Relaxed point defects in Cu2AlBS4 (I-4)

Each is one defect in a periodic cell, named by the atoms that it adds and removes. Nearby atoms may have rearranged, and its site needn't be the most stable one. Unless it was free, the lattice is the bulk crystal's, which may come from another functional.

One Al vacancy (Al5B6Cu12S24, charge -3), relaxed in r2SCAN:
47
Lattice="2.5609 -7.6826 -4.9253 2.5609 7.6826 -4.9253 7.6826 -2.5609 4.9253" pbc="T T T"
Cu 5.063 -2.468 -7.354
Cu 5.192 2.478 -7.371
S 6.533 -3.944 -6.27
S 8.82 -1.108 -6.28
S 6.526 1.01 -6.252
S 3.696 3.976 -6.271
S 3.715 -1.017 -6.245
Cu 2.614 -2.495 -4.976
Cu 7.633 2.473 -4.975
Cu 2.563 -7.679 -4.923
Al 5.13 -5.073 -4.934
Cu 7.609 -2.495 -4.871
Al 10.231 -0.012 -4.925
Cu 2.612 2.514 -4.859
S 6.271 -6.529 -3.631
S 3.999 -3.699 -3.576
S 9.097 -3.675 -3.621
S 6.136 -1.394 -3.604
S 11.349 -1.43 -3.595
S 4.1 1.408 -3.615
S 9.116 1.418 -3.578
S 6.245 3.691 -3.591
S 4.029 6.555 -3.613
Cu 7.69 -5.105 -2.479
B 5.208 -2.541 -2.497
Cu 7.611 -0.071 -2.501
Cu 2.648 0.051 -2.518
B 10.256 2.542 -2.459
B 5.03 2.554 -2.496
Cu 7.666 5.123 -2.47
B 5.103 -7.593 -2.443
B 10.264 -2.628 -2.423
S 9.112 -6.559 -1.337
S 6.262 -3.713 -1.301
S 4 -1.469 -1.336
S 9.108 -1.433 -1.344
S 1.141 1.45 -1.347
S 6.249 1.469 -1.347
S 9.111 3.667 -1.337
Al 2.573 -2.572 -0.007
Al 7.713 -2.572 -0.016
Cu 5.141 -0.011 -0.027
Al 7.652 2.559 0.011
S 6.575 -1.142 1.338
S 8.8 1.137 1.338
S 8.819 -3.992 1.357
B 7.692 0.01 2.466

One Al vacancy (Al5B6Cu12S24, charge -2, atomic moments summing to 0.9 μB), relaxed in r2SCAN:
47
Lattice="2.5609 -7.6826 -4.9253 2.5609 7.6826 -4.9253 7.6826 -2.5609 4.9253" pbc="T T T"
Cu 5.047 -2.462 -7.35
Cu 5.191 2.489 -7.378
S 8.814 -1.109 -6.284
S 3.712 -1 -6.25
S 6.52 1.019 -6.27
S 3.696 3.974 -6.272
Cu 2.635 -2.492 -4.977
Cu 7.644 2.447 -4.992
Cu 2.562 -7.679 -4.92
Al 5.131 -5.082 -4.935
Cu 7.594 -2.473 -4.869
Cu 2.601 2.496 -4.861
Al 5.131 5.106 -4.927
S 6.268 -6.534 -3.626
S 4.004 -3.693 -3.577
S 9.088 -3.677 -3.625
S 6.163 -1.386 -3.561
S 11.348 -1.427 -3.598
S 4.082 1.399 -3.6
S 9.123 1.422 -3.58
S 6.249 3.678 -3.595
S 4.023 6.551 -3.611
B 5.103 -7.606 -2.457
Cu 7.69 -5.109 -2.48
B 5.181 -2.546 -2.477
Cu 7.643 -0.061 -2.485
Cu 2.634 0.059 -2.493
B 5.046 2.553 -2.495
Cu 7.666 5.121 -2.473
B 10.26 -2.621 -2.444
S 3.972 3.736 -1.353
S 9.122 -6.552 -1.342
S 6.255 -3.719 -1.308
S 3.995 -1.465 -1.332
S 9.108 -1.443 -1.345
S 1.135 1.449 -1.343
S 6.249 1.461 -1.349
S 9.115 3.672 -1.342
Al 7.681 -7.692 -0.013
Al 7.703 -2.579 -0.004
Cu 5.139 -0.007 -0.023
Al 7.66 2.563 0.001
S 6.574 -1.139 1.338
S 8.806 1.14 1.337
S 8.826 -3.994 1.355
B 7.7 -5.133 2.466
B 7.693 0.01 2.465

One B vacancy (Al6B5Cu12S24, charge -3), relaxed in r2SCAN:
47
Lattice="2.5609 -7.6826 -4.9253 2.5609 7.6826 -4.9253 7.6826 -2.5609 4.9253" pbc="T T T"
B 7.667 0.003 -7.382
Cu 5.169 -2.582 -7.313
Cu 5.082 2.548 -7.319
S 3.684 -1.166 -6.327
S 8.81 -1.121 -6.257
S 6.497 -3.967 -6.171
S 6.536 1.089 -6.245
S 3.676 4.039 -6.241
Al 5.129 -5.014 -4.914
Cu 2.56 -2.554 -4.92
Cu 7.654 -2.561 -4.894
Al 5.01 0.006 -4.91
Al 10.232 0.001 -4.929
Cu 2.567 7.667 -4.924
S 3.945 1.384 -3.676
S 6.309 3.774 -3.661
S 6.212 -6.546 -3.584
S 9.156 -3.719 -3.638
S 6.217 -1.396 -3.585
S 11.36 -1.433 -3.588
S 9.123 1.432 -3.6
S 4.011 6.541 -3.587
S 3.942 -3.681 -3.512
Cu 2.548 0.012 -2.599
Cu 7.691 -5.125 -2.515
B 10.235 -2.608 -2.483
B 5.11 -2.503 -2.461
B 10.232 2.569 -2.451
Cu 7.702 0.016 -2.405
S 6.271 -3.652 -1.383
S 9.097 -1.482 -1.403
S 3.984 -1.366 -1.373
S 9.117 -6.569 -1.343
S 1.148 1.44 -1.303
S 6.337 1.373 -1.276
S 9.101 3.671 -1.332
Cu 5.121 -5.091 -0.035
Al 2.665 -2.556 0.012
Al 7.676 -2.542 -0.014
Cu 10.217 -0.05 -0.05
Cu 5.16 0.005 0.039
Al 7.698 2.425 -0.018
S 8.773 -3.991 1.327
S 6.606 -1.139 1.38
S 8.87 1.113 1.39
Cu 5.112 -2.536 2.382
B 7.739 -0.009 2.48

One B vacancy (Al6B5Cu12S24, charge -2, atomic moments summing to 0.8 μB), relaxed in r2SCAN:
47
Lattice="2.5609 -7.6826 -4.9253 2.5609 7.6826 -4.9253 7.6826 -2.5609 4.9253" pbc="T T T"
B 7.666 0.004 -7.385
Cu 5.168 -2.583 -7.327
Cu 5.087 2.553 -7.325
S 3.678 -1.164 -6.328
S 8.815 -1.119 -6.268
S 6.5 -3.945 -6.16
S 6.541 1.097 -6.249
S 3.674 4.025 -6.236
Al 5.123 -5.021 -4.912
Cu 7.642 -2.53 -4.888
Al 5.017 0.012 -4.931
S 3.956 1.377 -3.66
S 6.214 -6.547 -3.589
S 9.144 -3.702 -3.637
S 6.21 -1.385 -3.58
S 11.367 -1.432 -3.592
S 9.12 1.427 -3.598
S 6.319 3.762 -3.643
S 4.01 6.543 -3.592
S 3.942 -3.679 -3.52
Cu 2.568 0.003 -2.586
Cu 7.691 -5.125 -2.517
B 10.241 -2.598 -2.494
B 5.106 -2.514 -2.464
B 10.23 2.563 -2.451
Cu 7.685 0.02 -2.402
S 6.269 -3.659 -1.388
S 9.1 -1.474 -1.397
S 3.978 -1.382 -1.369
S 9.117 -6.563 -1.35
S 1.151 1.444 -1.317
S 6.315 1.353 -1.253
S 9.101 3.673 -1.338
Al 7.678 -7.682 -0.01
Cu 5.126 -5.085 -0.031
Cu 10.238 -5.112 0.007
Al 2.655 -2.574 0.023
Al 7.676 -2.56 -0.018
Cu 10.223 -0.064 -0.028
Cu 0.012 -0.014 -0.007
Al 7.693 2.464 -0.015
Cu 5.156 -0.03 0.051
S 8.776 -3.996 1.337
S 6.609 -1.138 1.371
S 8.866 1.119 1.378
Cu 5.13 -2.539 2.376
B 7.734 0.001 2.478

One interstitial S atom (Al6B6Cu12S25, charge -2), loosely relaxed in r2SCAN:
49
Lattice="2.5609 -7.6826 -4.9253 2.5609 7.6826 -4.9253 7.6826 -2.5609 4.9253" pbc="T T T"
S 6.027 -1.371 -8.275
B 7.273 -0.25 -7.338
Cu 4.737 -2.74 -7.161
S 8.726 -1.163 -6.219
S 6.506 1.129 -6.234
S 3.748 4.223 -6.227
S 3.619 -1.016 -6.085
Al 5.581 -5.372 -4.868
Cu 7.762 -2.707 -4.938
Cu 12.748 -2.544 -4.933
Al 10.197 -0.017 -4.934
Cu 2.658 -2.707 -4.826
Al 5.129 0.045 -4.846
S 7.778 -5.754 -4.192
S 6.145 3.917 -3.779
S 6.286 -1.504 -3.685
S 3.945 1.537 -3.677
S 9.176 1.508 -3.652
S 4.225 -3.865 -3.615
S 11.448 -1.262 -3.51
S 9.288 -3.459 -3.407
Cu 7.764 -0.124 -2.655
B 5.102 2.696 -2.658
B 5.206 -2.609 -2.53
Cu 2.597 0.047 -2.451
Cu 7.612 5.131 -2.469
Cu 2.585 -4.927 -2.423
B 10.351 -2.358 -2.36
Cu 7.954 -4.92 -2.147
S 6.466 1.578 -1.904
S 4.136 -1.406 -1.466
S 3.953 3.713 -1.469
S 9.164 -6.645 -1.251
S 6.325 -3.657 -1.318
S 9.145 -1.274 -1.293
S 1.189 1.454 -1.313
S 9.009 3.696 -1.305
Cu 5.645 -0.015 -0.443
Cu 5.092 -5.027 -0.007
Al 7.76 -2.524 0.001
Cu 10.236 0.239 -0.013
Al 7.302 2.581 0.005
Al 2.497 -2.031 0.069
S 3.119 0.215 1.017
S 8.856 -3.97 1.347
S 6.563 -1.187 1.34
S 8.638 1.159 1.299
B 7.662 -5.035 2.491
B 7.696 -0.048 2.457

One interstitial S atom (Al6B6Cu12S25, charge -1, atomic moments summing to 0.8 μB), relaxed in r2SCAN:
49
Lattice="2.5609 -7.6826 -4.9253 2.5609 7.6826 -4.9253 7.6826 -2.5609 4.9253" pbc="T T T"
S 6.127 -1.369 -8.292
B 7.427 -0.26 -7.374
Cu 4.764 -2.704 -7.198
S 8.8 -1.157 -6.282
S 6.589 1.123 -6.313
S 3.732 4.153 -6.252
S 3.643 -1 -6.12
Cu 7.781 -2.694 -4.987
Al 5.484 -5.301 -4.922
Cu 12.742 -2.57 -4.926
Al 10.21 0.001 -4.923
Al 5.191 0.053 -4.907
Cu 2.639 -2.615 -4.834
S 7.589 -5.64 -3.989
S 6.2 3.83 -3.751
S 6.33 -1.475 -3.699
S 3.984 1.51 -3.703
S 4.218 -3.819 -3.644
S 9.162 1.514 -3.65
S 11.456 -1.272 -3.526
S 9.272 -3.446 -3.424
Cu 7.776 -0.03 -2.679
B 5.238 -2.591 -2.557
B 5.121 2.647 -2.639
Cu 2.62 -4.95 -2.461
Cu 2.611 0.061 -2.498
Cu 7.659 5.076 -2.475
B 10.357 -2.343 -2.373
Cu 8.053 -4.823 -1.998
S 6.351 1.462 -1.725
S 4.11 -1.454 -1.508
S 3.973 3.713 -1.505
S 6.319 -3.615 -1.293
S 9.139 -1.264 -1.31
S 1.174 1.448 -1.337
S 8.999 3.651 -1.279
S 9.193 -6.628 -1.214
Cu 5.277 0.042 -0.153
Cu 5.111 -5.065 -0.047
Al 7.764 -2.492 0.013
Al 2.509 -2.201 0.019
Cu 10.224 0.209 0.011
Al 7.283 2.56 0.054
S 3.078 0.145 0.792
S 8.63 1.159 1.311
S 8.828 -3.953 1.37
S 6.55 -1.162 1.365
B 7.653 -5.051 2.501
B 7.683 -0.033 2.478

One interstitial Al atom (Al7B6Cu12S24, charge +3), loosely relaxed in r2SCAN:
49
Lattice="2.5609 -7.6826 -4.9253 2.5609 7.6826 -4.9253 7.6826 -2.5609 4.9253" pbc="T T T"
Cu 5.108 -0.038 -9.795
Cu 5.012 -2.448 -7.476
B 7.596 -0.114 -7.254
S 8.836 -1.148 -6.269
S 6.562 1.118 -6.262
S 3.688 4.002 -6.275
S 3.677 -1.105 -6.223
Al 4.845 -5.113 -4.948
Cu 7.694 -2.559 -4.915
Al 5.145 0.005 -4.908
Al 10.226 0 -4.88
Cu 2.579 2.583 -4.924
Al 7.693 -5.134 -4.672
S 6.162 -6.496 -3.659
S 9.196 -3.762 -3.643
S 3.954 -3.643 -3.561
S 6.26 -1.434 -3.575
S 3.996 1.419 -3.59
S 9.117 1.454 -3.579
S 6.251 3.699 -3.613
S 4.01 6.535 -3.563
S 11.375 -1.433 -3.55
Cu 7.776 -0.079 -2.571
B 5.128 2.567 -2.592
Cu 2.576 -5.107 -2.461
B 5.122 -2.542 -2.455
Cu 2.545 -0.001 -2.485
Cu 7.68 -5.117 -2.253
B 10.355 -2.422 -2.3
S 3.984 -1.42 -1.364
S 1.05 1.37 -1.39
S 6.319 1.469 -1.366
S 9.163 3.734 -1.409
S 9.105 -6.594 -1.324
S 6.231 -3.66 -1.328
S 9.117 -1.422 -1.311
S 3.938 3.645 -1.348
Cu 5.133 -5.13 -0.007
Cu 10.216 -5.133 -0.016
Al 2.564 -2.561 -0.033
Al 7.678 -2.566 0.024
Cu 5.096 0.007 -0.034
Al 7.953 2.549 -0.019
S 8.82 -3.993 1.321
S 6.522 -1.106 1.304
S 8.849 1.083 1.389
B 7.72 -5.11 2.444
Cu 5.124 -2.565 2.413
B 7.633 -0.027 2.454

One interstitial Al atom (Al7B6Cu12S24, charge +2, atomic moments summing to 0.6 μB), relaxed in r2SCAN:
49
Lattice="2.5609 -7.6826 -4.9253 2.5609 7.6826 -4.9253 7.6826 -2.5609 4.9253" pbc="T T T"
Cu 5.104 -0.028 -9.814
Cu 5.001 -2.518 -7.45
B 7.575 -0.121 -7.309
S 8.807 -1.163 -6.261
S 6.546 1.101 -6.257
S 3.688 4.011 -6.281
S 3.697 -1.089 -6.228
Al 4.897 -5.157 -4.905
Cu 7.715 -2.608 -4.903
Al 5.147 -0.002 -4.901
Al 10.229 -0.011 -4.906
Cu 2.59 2.592 -4.917
Al 7.693 -5.143 -4.65
S 6.101 -6.602 -3.576
S 3.975 -3.637 -3.578
S 6.272 -1.442 -3.575
S 11.428 -1.372 -3.556
S 3.995 1.419 -3.592
S 9.124 1.448 -3.594
S 6.247 3.697 -3.625
S 3.95 6.485 -3.559
S 9.265 -3.648 -3.547
Cu 7.768 -0.064 -2.552
B 5.127 2.567 -2.578
Cu 2.606 -5.075 -2.461
B 5.132 -2.543 -2.459
Cu 2.546 0.001 -2.478
B 10.366 -2.426 -2.372
Cu 7.689 -5.106 -2.265
S 3.984 -1.423 -1.362
S 1.063 1.386 -1.384
S 6.327 1.466 -1.407
S 3.927 3.645 -1.381
S 9.143 3.724 -1.402
S 9.106 -6.588 -1.333
S 6.235 -3.66 -1.329
S 9.147 -1.406 -1.317
Cu 5.132 -5.141 -0.021
Cu 10.218 -5.115 -0.027
Al 2.55 -2.554 -0.028
Al 7.696 -2.55 -0.003
Cu 5.078 0.022 -0.025
Al 7.892 2.598 0.024
S 8.812 -3.985 1.32
S 6.524 -1.113 1.301
S 8.817 1.08 1.365
B 7.708 -5.11 2.441
Cu 5.11 -2.558 2.42
B 7.633 -0.023 2.449

One interstitial B atom (Al6B7Cu12S24, charge +3), loosely relaxed in r2SCAN:
49
Lattice="2.5609 -7.6826 -4.9253 2.5609 7.6826 -4.9253 7.6826 -2.5609 4.9253" pbc="T T T"
Cu 5.441 -2.249 -7.115
S 3.709 -1.161 -6.28
S 8.814 -1.067 -6.302
S 6.541 1.154 -6.293
S 3.659 4.035 -6.262
Cu 7.668 -2.498 -4.984
Al 5.185 -0.029 -4.961
Al 5.077 -5.099 -4.911
Cu 12.771 -2.565 -4.907
Al 10.225 0.004 -4.894
Cu 2.684 2.547 -4.949
Cu 7.682 2.524 -4.92
S 6.127 3.651 -3.674
S 6.257 -6.461 -3.56
S 4.005 -3.654 -3.584
S 9.098 -3.634 -3.57
S 11.39 -1.406 -3.573
S 3.939 1.336 -3.571
S 4.056 6.639 -3.637
S 6.308 -1.388 -3.532
S 9.06 1.399 -3.534
B 4.669 2.85 -2.884
B 5.133 -7.604 -2.48
Cu 2.552 -5.065 -2.46
B 10.308 -2.561 -2.494
B 5.156 -2.543 -2.485
B 10.219 2.543 -2.488
Cu 7.709 -5.073 -2.441
Cu 2.495 -0.048 -2.44
Cu 7.411 4.963 -2.327
Cu 7.809 -0.063 -2.143
S 4.014 -1.418 -1.385
S 3.964 3.676 -1.385
S 9.128 3.791 -1.441
S 9.1 -6.565 -1.336
S 6.215 -3.708 -1.339
S 9.218 -1.529 -1.275
S 1.131 1.415 -1.321
S 6.423 1.331 -1.099
Al 7.753 -2.743 -0.071
Al 2.555 -2.485 -0.074
Cu 10.249 -5.142 -0.016
Al 7.769 2.819 0.012
Cu 4.938 -0.058 0.087
B 7.295 0.268 0.096
S 6.648 -1.131 1.235
S 8.655 0.999 1.18
S 8.821 -4.063 1.345
B 7.666 -0.044 2.619

One interstitial B atom (Al6B7Cu12S24, charge +2, atomic moments summing to 0.7 μB), loosely relaxed in r2SCAN:
49
Lattice="2.5609 -7.6826 -4.9253 2.5609 7.6826 -4.9253 7.6826 -2.5609 4.9253" pbc="T T T"
Cu 5.48 -2.277 -7.108
S 3.748 -1.179 -6.298
S 6.551 1.192 -6.292
S 3.71 4.081 -6.306
S 8.771 -1.048 -6.222
Cu 7.664 -2.563 -4.968
Al 5.189 -0.01 -4.977
Cu 2.727 2.575 -5.01
Al 5.062 -5.105 -4.895
Al 10.237 0.036 -4.886
Cu 2.575 7.661 -4.913
S 6.277 -6.475 -3.566
S 9.14 -3.673 -3.578
S 4.006 -3.62 -3.586
S 6.3 -1.393 -3.565
S 11.416 -1.411 -3.611
S 3.933 1.356 -3.603
S 6.147 3.683 -3.639
S 4.081 6.638 -3.612
S 9.084 1.445 -3.549
B 4.695 2.836 -2.877
B 5.15 -7.593 -2.457
Cu 2.561 -5.06 -2.49
B 10.362 -2.588 -2.523
B 5.146 -2.513 -2.465
Cu 2.48 -0.036 -2.453
Cu 7.686 -5.048 -2.43
Cu 7.828 -0.116 -2.281
Cu 7.458 4.981 -2.251
S 4.034 -1.349 -1.362
S 3.963 3.644 -1.378
S 9.105 -6.527 -1.304
S 6.244 -3.612 -1.321
S 9.302 -1.53 -1.346
S 1.116 1.428 -1.308
S 9.12 3.696 -1.322
S 6.381 1.325 -1.188
B 7.276 0.01 -0.193
Al 2.586 -2.461 -0.075
Cu 5.14 -5.095 -0.007
Cu 10.224 -5.068 0.027
Al 7.634 -2.38 -0.034
Al 7.729 2.651 0.047
Cu 5.179 -0.072 0.183
S 8.516 0.759 1.087
S 8.739 -3.931 1.285
S 6.376 -1.314 1.612
B 7.667 -5.073 2.426
B 7.54 -0.115 2.611

S in place of one Cu atom (Al6B6Cu11S25, charge +1), loosely relaxed in r2SCAN:
48
Lattice="2.5609 -7.6826 -4.9253 2.5609 7.6826 -4.9253 7.6826 -2.5609 4.9253" pbc="T T T"
Cu 5.105 -2.564 -7.389
S 8.816 -1.173 -6.266
S 6.703 1.069 -6.296
S 3.565 4.078 -6.277
S 3.665 -1.147 -6.25
Al 5.164 -5.196 -4.958
Cu 7.668 -2.599 -4.914
Al 5.038 0.01 -4.9
Al 10.218 -0.023 -4.888
Cu 2.581 -2.587 -4.846
S 6.29 -6.579 -3.579
S 4.189 -3.564 -3.615
S 11.228 -1.573 -3.601
S 6.276 -1.371 -3.601
S 3.963 1.469 -3.613
S 9.1 1.453 -3.601
S 6.198 3.703 -3.642
S 3.996 6.542 -3.598
S 9.036 -3.764 -3.546
S 3.149 -5.35 -2.715
B 5.21 -7.78 -2.532
Cu 2.555 0.026 -2.48
Cu 7.705 0.041 -2.463
B 5.114 2.579 -2.488
Cu 7.655 -5.174 -2.398
B 10.14 -2.624 -2.445
B 5.197 -2.448 -2.392
B 10.177 2.619 -2.43
S 6.24 1.454 -1.378
S 3.984 3.678 -1.359
S 9.022 3.729 -1.36
S 9.118 -6.582 -1.272
S 6.264 -3.638 -1.32
S 3.991 -1.399 -1.335
S 9.078 -1.448 -1.343
S 1.106 1.422 -1.327
Al 2.498 -2.563 -0.071
Cu 5.128 -5.082 0.007
Al 7.683 -2.526 0.047
Cu 5.16 0.02 -0.016
Cu 10.194 0.031 -0.033
Al 7.651 2.56 0.001
Cu 10.196 5.089 0.004
S 8.783 -3.974 1.364
S 6.544 -1.106 1.362
S 8.777 1.138 1.356
Cu 5.085 -2.572 2.405
B 7.676 0.007 2.488

S in place of one Al atom (Al5B6Cu12S25, charge +1, atomic moments summing to 1.6 μB), loosely relaxed in r2SCAN:
48
Lattice="2.5609 -7.6826 -4.9253 2.5609 7.6826 -4.9253 7.6826 -2.5609 4.9253" pbc="T T T"
Cu 5.108 -2.549 -7.473
S 3.614 -1.239 -6.467
S 6.642 1.235 -6.522
S 8.783 -1.1 -6.323
S 3.687 3.946 -6.285
Al 5.126 -5.102 -4.937
Cu 7.578 -2.411 -4.914
Cu 2.644 2.471 -4.863
Al 5.103 5.063 -4.917
S 5.167 0.109 -4.42
S 6.31 -6.553 -3.698
S 9.044 -3.651 -3.672
S 4.001 -3.63 -3.633
S 11.336 -1.449 -3.631
S 9.107 1.408 -3.602
S 6.254 3.631 -3.607
S 4.023 6.556 -3.649
S 6.266 -1.388 -3.385
S 3.954 1.389 -3.338
B 5.159 -7.632 -2.569
Cu 2.581 -5.112 -2.576
Cu 7.681 -5.121 -2.554
B 10.221 -2.606 -2.521
B 10.231 2.529 -2.467
Cu 7.658 5.112 -2.485
B 5.083 -2.591 -2.405
Cu 2.451 -0.052 -2.351
Cu 7.774 0.004 -2.355
B 5.171 2.606 -2.381
S 9.077 -6.561 -1.381
S 6.279 -3.693 -1.357
S 9.11 3.666 -1.369
S 3.974 -1.479 -1.303
S 9.173 -1.484 -1.311
S 1.089 1.464 -1.306
S 6.278 1.455 -1.304
S 3.984 3.737 -1.344
Cu 5.146 -5.212 -0.106
Cu 10.218 -5.073 -0.1
Al 7.66 -7.7 -0.039
Al 7.701 -2.574 0.009
Cu 5.181 -0.046 -0.038
Al 7.704 2.586 0.014
Cu 10.219 5.09 -0.016
S 8.805 -4.027 1.344
S 6.571 -1.152 1.344
S 8.818 1.088 1.316
B 7.673 0 2.465

S in place of one B atom (Al6B5Cu12S25, charge +2, atomic moments summing to 0.8 μB), loosely relaxed in r2SCAN:
48
Lattice="2.5609 -7.6826 -4.9253 2.5609 7.6826 -4.9253 7.6826 -2.5609 4.9253" pbc="T T T"
Cu 5.105 -2.544 -7.377
B 7.693 -0.019 -7.385
Cu 5.091 2.553 -7.376
S 3.645 -1.18 -6.3
S 8.824 -1.137 -6.271
S 6.554 1.098 -6.286
S 3.674 4.013 -6.277
S 6.364 -3.777 -5.995
Al 5.119 -0.084 -5.021
Cu 2.563 7.657 -4.919
Al 5.012 -5.139 -4.815
Cu 7.69 -2.466 -4.835
S 3.778 1.232 -3.798
S 6.514 3.866 -3.818
S 6.237 -6.557 -3.565
S 9.116 -3.692 -3.588
S 11.376 -1.45 -3.577
S 9.12 1.412 -3.597
S 4.003 6.534 -3.574
S 3.937 -3.658 -3.522
S 6.22 -1.379 -3.547
Cu 7.698 -5.131 -2.475
B 10.247 -2.573 -2.476
B 5.107 -2.534 -2.454
Cu 2.505 -0.048 -2.502
Cu 7.732 -0.031 -2.483
B 10.225 2.556 -2.474
S 5.184 2.577 -2.395
S 9.122 -6.574 -1.353
S 6.274 -3.666 -1.396
S 9.104 -1.465 -1.376
S 4.008 -1.373 -1.363
S 9.108 3.694 -1.365
S 1.137 1.423 -1.33
S 6.402 1.282 -1.188
Cu 5.213 -5.157 -0.102
Al 2.548 -2.486 -0.072
Cu 10.194 -0.005 -0.079
Al 7.704 -7.705 -0.004
Cu 10.212 -5.148 0.004
Al 7.682 -2.572 -0.004
Cu 5.122 -0.023 0.073
Al 7.79 2.606 0.08
S 8.778 -4.02 1.328
S 6.608 -1.117 1.347
S 8.858 1.112 1.367
Cu 5.165 -2.496 2.434
B 7.711 0.001 2.489

Cu in place of one S atom (Al6B6Cu13S23, charge -1), loosely relaxed in r2SCAN:
48
Lattice="2.5609 -7.6826 -4.9253 2.5609 7.6826 -4.9253 7.6826 -2.5609 4.9253" pbc="T T T"
Cu 5.208 -2.577 -7.376
B 7.606 0.036 -7.37
Cu 5.045 2.635 -7.321
S 3.715 -1.139 -6.292
S 8.768 -1.093 -6.283
S 6.512 1.184 -6.235
S 3.759 4.121 -6.154
Cu 7.699 -2.621 -4.976
Al 5.122 -5.108 -4.916
Al 5.093 0.012 -4.918
Al 10.217 0.003 -4.927
Cu 2.629 2.593 -4.944
S 6.28 -1.436 -3.652
S 6.209 -6.548 -3.557
S 3.993 -3.69 -3.582
S 9.142 -3.704 -3.605
S 11.373 -1.412 -3.588
S 3.94 1.344 -3.56
S 3.997 6.574 -3.599
S 9.094 1.406 -3.53
Cu 6.32 3.549 -3.333
Cu 2.439 -0.017 -2.56
Cu 7.665 -5.106 -2.47
B 10.265 -2.568 -2.475
B 5.121 -2.508 -2.515
Cu 7.665 -0.043 -2.41
B 5.129 2.322 -2.392
B 10.24 2.558 -2.386
S 3.971 -1.371 -1.503
S 6.266 -3.612 -1.377
S 9.006 3.683 -1.415
S 9.103 -6.559 -1.345
S 9.159 -1.449 -1.338
S 1.121 1.439 -1.311
S 4.025 3.573 -1.346
S 6.202 1.258 -1.195
Cu 5.3 -5.153 -0.092
Cu 10.245 -5.12 -0.005
Al 7.72 -2.56 -0.005
Al 7.68 2.503 -0.02
Cu 10.178 5.07 -0.029
Cu 5.017 -0.169 0.108
Al 2.959 -2.47 0.198
S 8.758 -4.04 1.325
S 6.693 -1.102 1.343
S 8.863 1.154 1.366
Cu 4.821 -2.12 1.889
B 7.741 0.032 2.484

Cu in place of one S atom (Al6B6Cu13S23, charge -3), loosely relaxed in r2SCAN:
48
Lattice="2.5609 -7.6826 -4.9253 2.5609 7.6826 -4.9253 7.6826 -2.5609 4.9253" pbc="T T T"
Cu 5.081 -0.091 -9.716
B 7.703 -0.23 -7.441
Cu 5.141 -2.507 -7.349
S 8.927 -1.296 -6.377
S 3.623 -1.087 -6.263
S 3.588 4.042 -6.34
S 6.714 0.884 -6.241
S 6.393 -4.074 -6.12
Cu 7.669 -2.561 -4.973
Al 5.043 0.133 -4.982
Al 10.124 -0.028 -4.889
Al 4.993 -5.155 -4.786
S 6.214 -1.328 -3.723
S 8.959 1.558 -3.717
S 4.111 6.335 -3.682
S 6.187 -6.66 -3.602
S 9.074 -3.716 -3.604
S 3.854 1.413 -3.56
S 3.911 -3.638 -3.535
S 11.279 -1.42 -3.529
Cu 6.173 3.554 -3.247
Cu 7.689 -5.261 -2.58
B 5.118 -2.425 -2.606
Cu 2.441 -0.008 -2.505
Cu 7.671 0.054 -2.51
B 10.136 2.557 -2.47
B 10.145 -2.532 -2.448
B 4.897 2.489 -2.309
S 6.347 -3.597 -1.679
Cu 3.433 -4.752 -1.482
S 4.005 -1.342 -1.459
S 9.059 -6.546 -1.274
S 8.979 -1.461 -1.301
S 1.062 1.432 -1.266
S 6.176 1.394 -1.274
S 9.043 3.716 -1.331
Al 2.887 -2.871 -0.116
Cu 10.181 0.045 -0.057
Cu 10.17 -5.075 0.036
Cu 5.114 -0.087 0.035
Al 7.643 2.551 -0.022
Cu 5.212 -3.98 0.139
Al 7.391 -2.625 0.081
S 8.693 -3.966 1.343
S 6.651 -0.973 1.396
S 8.823 1.217 1.397
Cu 5.281 -2.566 2.156
B 7.714 0.088 2.531

Cu in place of one S atom (Al6B6Cu13S23, charge -2, atomic moments summing to 0.5 μB), loosely relaxed in r2SCAN:
48
Lattice="2.5609 -7.6826 -4.9253 2.5609 7.6826 -4.9253 7.6826 -2.5609 4.9253" pbc="T T T"
Cu 5.105 -0.11 -9.752
Cu 5.14 -2.519 -7.385
B 7.67 -0.125 -7.397
S 8.88 -1.223 -6.342
S 3.652 -1.091 -6.294
S 6.647 1.033 -6.213
S 3.627 4.094 -6.231
S 6.38 -4.083 -6.15
Cu 7.661 -2.588 -4.99
Al 5.052 0.099 -4.966
Al 10.163 -0.01 -4.907
Al 4.989 -5.151 -4.806
S 6.234 -1.349 -3.698
S 8.994 1.54 -3.681
S 6.19 -6.604 -3.571
S 9.091 -3.7 -3.618
S 11.33 -1.408 -3.565
S 3.829 1.36 -3.558
S 4.12 6.392 -3.642
S 3.945 -3.618 -3.542
Cu 6.174 3.518 -3.113
B 5.138 -2.429 -2.556
Cu 7.687 -5.193 -2.547
B 10.201 -2.53 -2.494
Cu 2.436 -0.058 -2.489
Cu 7.649 0.062 -2.507
B 10.164 2.562 -2.47
B 4.84 2.424 -2.316
Cu 2.991 -4.749 -1.77
S 6.331 -3.591 -1.555
S 4.002 -1.366 -1.424
S 9.059 -1.417 -1.367
S 9.036 3.713 -1.362
S 9.077 -6.558 -1.315
S 1.068 1.419 -1.287
S 6.157 1.377 -1.272
Cu 10.207 -5.088 -0.005
Al 3.001 -2.842 0.04
Al 7.6 -2.555 -0.008
Cu 10.205 0.035 -0.036
Al 7.635 2.542 -0.034
Cu 5.082 -0.087 0.067
Cu 5.195 -4.19 0.211
S 8.722 -3.991 1.321
S 6.65 -1.041 1.345
S 8.808 1.19 1.369
Cu 5.202 -2.534 2.134
B 7.708 0.045 2.499
